Relaxed crystal structures

Zr2Fe2Ge2C (C2/m), relaxed in r2SCAN:
{"group": "C2/m", "cell": {"a": 10.288, "b": 3.615, "c": 6.641, "beta": 123.37}, "sites": [["Zr", "4i", 0.4388, 0, 0.7193], ["Fe", "4i", 0.2045, 0, 0.0822], ["Ge", "4i", 0.1444, 0, 0.6602], ["C", "2a", 0, 0, 0]]}
